Relaxed structures from a DFT study of a free-standing (001) film of 6 cation layers cut from polar orthorhombic (Pca21) ZrO2; polar axis c, with 1 × (NH2⁻ added on the positive face and H⁺ added on the negative face) per 27 Å² cell

They can include metastable forms, forms that only their symmetry keeps from distorting, and reference structures, such as a clean host or a free molecule. Many lattices were held, and may come from another functional. Learned potentials proposed many of the starting structures, and made any amorphous part.

A film (3 H, 1 N, 24 O and 12 Zr atoms), relaxed in r2SCAN+rVV10:
40
Lattice="5.0622 0 0 0 5.2732 0 0 0 30.8" pbc="T T F"
H 2.714 0.967 7.019
H 1.507 1.988 7.48
N 2.234 1.361 7.827
O 0.315 3.359 8.649
O 4.423 0.561 9.154
Zr 3.744 2.408 9.301
Zr 1.16 5.124 9.308
O 2.664 3.927 10.281
O 2.172 1.314 10.497
O 4.534 2.098 11.278
O 0.414 4.653 11.276
Zr 3.655 0.201 11.684
Zr 1.334 2.815 11.772
O 2.742 4.025 12.925
O 2.301 1.38 13.004
O 4.638 0.651 13.634
O 0.422 3.28 13.694
Zr 3.71 2.46 14.249
Zr 1.333 5.111 14.248
O 2.312 1.248 15.526
O 2.734 3.888 15.493
O 4.668 1.97 16.144
O 0.38 4.613 16.156
Zr 3.687 0.169 16.775
Zr 1.36 2.812 16.772
O 2.715 4.047 18.035
O 2.314 1.412 18.075
O 4.657 0.685 18.665
O 0.366 3.326 18.665
Zr 1.316 5.124 19.295
Zr 3.75 2.455 19.356
O 2.688 3.906 20.505
O 2.281 1.246 20.605
O 0.281 4.575 21.247
O 4.684 1.959 21.281
Zr 1.454 2.862 21.809
Zr 3.538 0.095 21.859
O 2.583 4.096 23.014
O 2.419 1.511 23.173
H 2.843 2.129 23.781

A film (3 H, 1 N, 24 O and 12 Zr atoms), relaxed in r2SCAN+rVV10:
40
Lattice="5.0622 0 0 0 5.2732 0 0 0 30.7" pbc="T T F"
H 2.74 0.962 7.005
H 1.533 1.984 7.466
N 2.261 1.357 7.813
O 0.343 3.357 8.633
O 4.451 0.558 9.137
Zr 3.772 2.405 9.286
Zr 1.188 5.121 9.293
O 2.692 3.923 10.267
O 2.201 1.31 10.483
O 4.563 2.094 11.262
O 0.442 4.65 11.261
Zr 3.683 0.198 11.67
Zr 1.362 2.812 11.758
O 2.77 4.023 12.913
O 2.33 1.378 12.99
O 4.668 0.65 13.619
O 0.451 3.279 13.682
Zr 3.738 2.458 14.237
Zr 1.362 5.11 14.236
O 2.342 1.247 15.511
O 2.763 3.887 15.483
O 4.696 1.966 16.132
O 0.408 4.614 16.145
Zr 3.713 0.169 16.766
Zr 1.385 2.81 16.759
O 2.743 4.043 18.028
O 2.341 1.41 18.055
O 0.389 3.324 18.647
O 4.68 0.686 18.667
Zr 3.764 2.464 19.338
Zr 1.338 5.117 19.289
O 2.717 3.903 20.504
O 2.312 1.264 20.573
O 0.309 4.563 21.221
O 4.694 1.962 21.311
Zr 3.567 0.118 21.81
Zr 1.486 2.875 21.846
O 2.559 4.16 23
O 2.359 1.458 23.176
H 1.96 0.748 23.695
